Relaxed structures from a DFT study of the aqueous cleavage of the Si-Si bond of SiH(GeH3)(SiH3)-SiH3 (a cluster model of SiGe) by HF; 3 further explicit waters

They can include metastable forms and fragments. Learned potentials proposed many of the starting structures.

The reactants' complex (1 F, 1 Ge, 17 H, 3 O and 3 Si atoms, singlet), relaxed in B3LYP-D4 in a continuum of water:
25
pbc="F F F"
Si -1.388 2.548 -2.055
Si -0.769 0.854 -0.557
Ge -1.445 -1.27 -1.435
Si -1.796 1.201 1.521
F 3.538 -0.164 -0.045
O 0.789 -2.153 1.622
O 2.23 -2.11 -0.629
O 2.117 0.152 2.347
H -0.771 2.328 -3.391
H -2.866 2.553 -2.218
H -0.967 3.887 -1.561
H 0.708 0.866 -0.384
H -2.801 -1.141 -2.159
H -0.405 -1.798 -2.447
H -1.6 -2.317 -0.312
H -1.347 2.477 2.142
H -1.479 0.088 2.454
H -3.272 1.259 1.347
H 1.606 -2.197 0.148
H -0.163 -2.029 1.486
H 1.126 -1.289 1.962
H 2.99 -0.978 -0.337
H 1.667 -1.959 -1.406
H 2.66 0.198 1.533
H 1.638 0.994 2.375

The products' complex (1 F, 1 Ge, 17 H, 3 O and 3 Si atoms, singlet), relaxed in B3LYP-D4 in a continuum of water:
25
pbc="F F F"
Si -1.354 2.235 0.493
Si -0.149 0.525 -0.57
Ge 0.062 -1.53 0.635
Si -3.996 -0.91 -0.747
F -1.069 0.11 -1.903
O 1.372 1.312 1.405
O 3.413 -1.152 -1.543
O 3.856 0.6 0.552
H -1.592 1.889 1.918
H -2.678 2.438 -0.157
H -0.617 3.525 0.434
H 1.107 0.981 -1.208
H -0.731 -2.663 -0.056
H 1.535 -1.978 0.741
H -0.486 -1.373 2.069
H -4.23 0.263 -1.622
H -3.085 -0.536 0.362
H -5.29 -1.358 -0.173
H -3.402 -2.018 -1.532
H 1.203 0.911 2.271
H 2.29 1.029 1.158
H 3.042 -0.658 -2.291
H 2.687 -1.726 -1.25
H 3.724 -0.039 -0.19
H 4.39 0.121 1.203

An intermediate (1 F, 1 Ge, 17 H, 3 O and 3 Si atoms, singlet), relaxed in B3LYP-D4 in a continuum of water:
25
pbc="F F F"
Si -1.463 -1.381 -0.214
Si -0.445 -0.354 1.623
Ge 0.72 -2.595 2.15
Si 1.663 0.61 1.305
F -1.346 1.262 1.382
O -1.085 2.89 -0.608
O -0.8 1.629 -2.701
O 1.369 0.274 -2.637
H -2.244 -2.58 0.203
H -2.382 -0.518 -1.013
H -0.401 -1.858 -1.147
H -1.057 -0.427 2.977
H 1.532 -3.344 1.036
H -0.252 -3.721 2.652
H 1.765 -2.537 3.319
H 2.429 0.62 2.585
H 2.447 -0.21 0.339
H 1.662 2.01 0.791
H -1.207 2.275 0.169
H -0.945 2.172 -1.77
H -1.88 3.445 -0.646
H -1.542 1.007 -2.809
H 0.066 1.073 -2.648
H 1.298 -0.523 -2.086
H 2.101 0.782 -2.25
